Relaxed structures: P4/nmm AgLaOS(001) on R-3m CuGaO2(01-12)

2 cells of AgLaOS(001) on 2 of CuGaO2(01-12), with [1-10] along [2-1-10]; the film is strained by +4.3% and +3.3% in the plane and −4.5% along its normal. The learned potential PET-MAD placed the film on the substrate, for up to three pairs of terminations. DFT then relaxed up to 6 Å on each side of the interface, with the rest of the substrate held and the rest of the film rigid, and the same atoms of each slab alone.

The interface (8 Ag, 18 Cu, 18 Ga, 8 La, 44 O and 8 S atoms), relaxed in r2SCAN+rVV10:
104
Lattice="5.92 0 0 0 5.9763 0 0 0 51.84" pbc="T T F"
O 2.959 1.851 6.523
O 5.919 1.851 6.523
Cu 0.001 0.082 7.092
Cu 2.961 0.082 7.092
Ga 1.479 2.864 7.109
Ga 4.439 2.864 7.109
O 0.001 4.229 7.477
O 2.961 4.229 7.477
O 1.481 2.615 9.027
O 4.441 2.615 9.027
Cu 1.483 0.838 9.527
Cu 4.442 0.838 9.527
Ga 0 3.848 9.461
Ga 2.96 3.848 9.461
O 1.481 5.037 10
O 4.441 5.037 10
O 0 3.352 11.399
O 2.96 3.352 11.399
Cu 0 1.578 11.929
Cu 2.96 1.578 11.929
Ga 1.48 4.566 11.929
Ga 4.44 4.566 11.929
O 0 5.78 12.458
O 2.96 5.78 12.458
O 1.48 4.085 13.856
O 4.44 4.085 13.856
Cu 1.48 2.311 14.385
Cu 4.44 2.311 14.385
Ga 0 5.299 14.385
Ga 2.96 5.299 14.385
O 1.48 0.537 14.915
O 4.44 0.537 14.915
O 0 4.818 16.312
O 2.96 4.818 16.312
Ga 1.48 0.056 16.842
Ga 4.44 0.056 16.842
Cu 0 3.044 16.842
Cu 2.96 3.044 16.842
O 0 1.27 17.371
O 2.96 1.27 17.371
O 1.48 5.551 18.769
O 4.44 5.551 18.769
Ga 0 0.789 19.298
Ga 2.96 0.789 19.298
Cu 1.48 3.777 19.298
Cu 4.44 3.777 19.298
O 1.48 2.003 19.827
O 4.44 2.003 19.827
O 0 0.308 21.225
O 2.96 0.308 21.225
Ga 1.48 1.522 21.754
Ga 4.44 1.522 21.754
Cu 0 4.51 21.754
Cu 2.96 4.51 21.754
O 0.005 2.732 22.275
O 2.956 2.729 22.274
O 1.476 1.048 23.692
O 4.445 1.06 23.686
Cu 4.433 5.255 24.13
Ga 2.952 2.248 24.209
Ga 0.01 2.272 24.204
Cu 1.49 5.243 24.171
O 4.431 3.484 24.638
O 1.492 3.475 24.703
O 2.984 1.833 26.182
O 5.903 1.89 26.194
Ga 4.432 3.187 26.541
Cu 0.022 0.106 26.638
Cu 2.969 0.037 26.686
Ga 1.484 3.182 26.666
O 5.907 4.299 27.021
O 2.985 4.215 27.164
Ag 1.636 1.173 28.716
Ag 4.991 4.742 29.174
S 0.492 2.906 29.993
S 3.332 0.156 30.18
La 3.337 3.089 31.685
La 0.401 0.138 31.762
O 4.834 4.58 32.843
O 1.881 1.611 32.892
O 4.836 1.613 32.893
O 1.87 4.579 32.879
La 3.354 0.112 34.031
La 0.394 3.1 34.031
S 0.394 0.104 35.526
S 3.354 3.092 35.526
Ag 1.874 1.603 37.179
Ag 4.831 1.604 37.175
Ag 1.871 4.592 37.175
Ag 4.834 4.591 37.179
S 3.356 0.105 38.83
S 0.396 3.093 38.83
La 0.392 0.109 40.336
La 3.352 3.097 40.336
O 1.869 1.603 41.481
O 4.831 1.601 41.514
O 1.871 4.589 41.514
O 4.83 4.591 41.481
La 3.353 0.112 42.616
La 0.393 3.1 42.616
S 0.391 0.093 44.27
S 3.351 3.081 44.27
Ag 4.832 1.589 45.318
Ag 1.872 4.577 45.318

The strained slab of P4/nmm AgLaOS(001) alone (8 Ag, 8 La, 8 O and 8 S atoms), relaxed in r2SCAN+rVV10:
32
Lattice="5.92 0 0 0 5.9763 0 0 0 30.24" pbc="T T F"
Ag 1.897 1.567 6.979
Ag 4.857 4.555 6.979
S 3.377 0.073 8.031
S 0.418 3.061 8.031
La 0.41 0.085 9.659
La 3.37 3.073 9.659
O 1.891 1.577 10.797
O 4.851 1.577 10.827
O 1.891 4.565 10.827
O 4.851 4.565 10.797
La 3.371 0.085 11.966
La 0.411 3.073 11.966
S 0.411 0.077 13.461
S 3.371 3.065 13.461
Ag 1.891 1.576 15.114
Ag 4.848 1.577 15.111
Ag 1.888 4.565 15.111
Ag 4.851 4.564 15.114
S 3.373 0.077 16.766
S 0.413 3.066 16.766
La 0.409 0.082 18.271
La 3.369 3.07 18.271
O 1.887 1.575 19.416
O 4.848 1.574 19.45
O 1.888 4.562 19.45
O 4.846 4.564 19.416
La 3.37 0.084 20.552
La 0.41 3.072 20.552
S 0.408 0.066 22.206
S 3.368 3.054 22.206
Ag 4.849 1.561 23.254
Ag 1.889 4.55 23.254
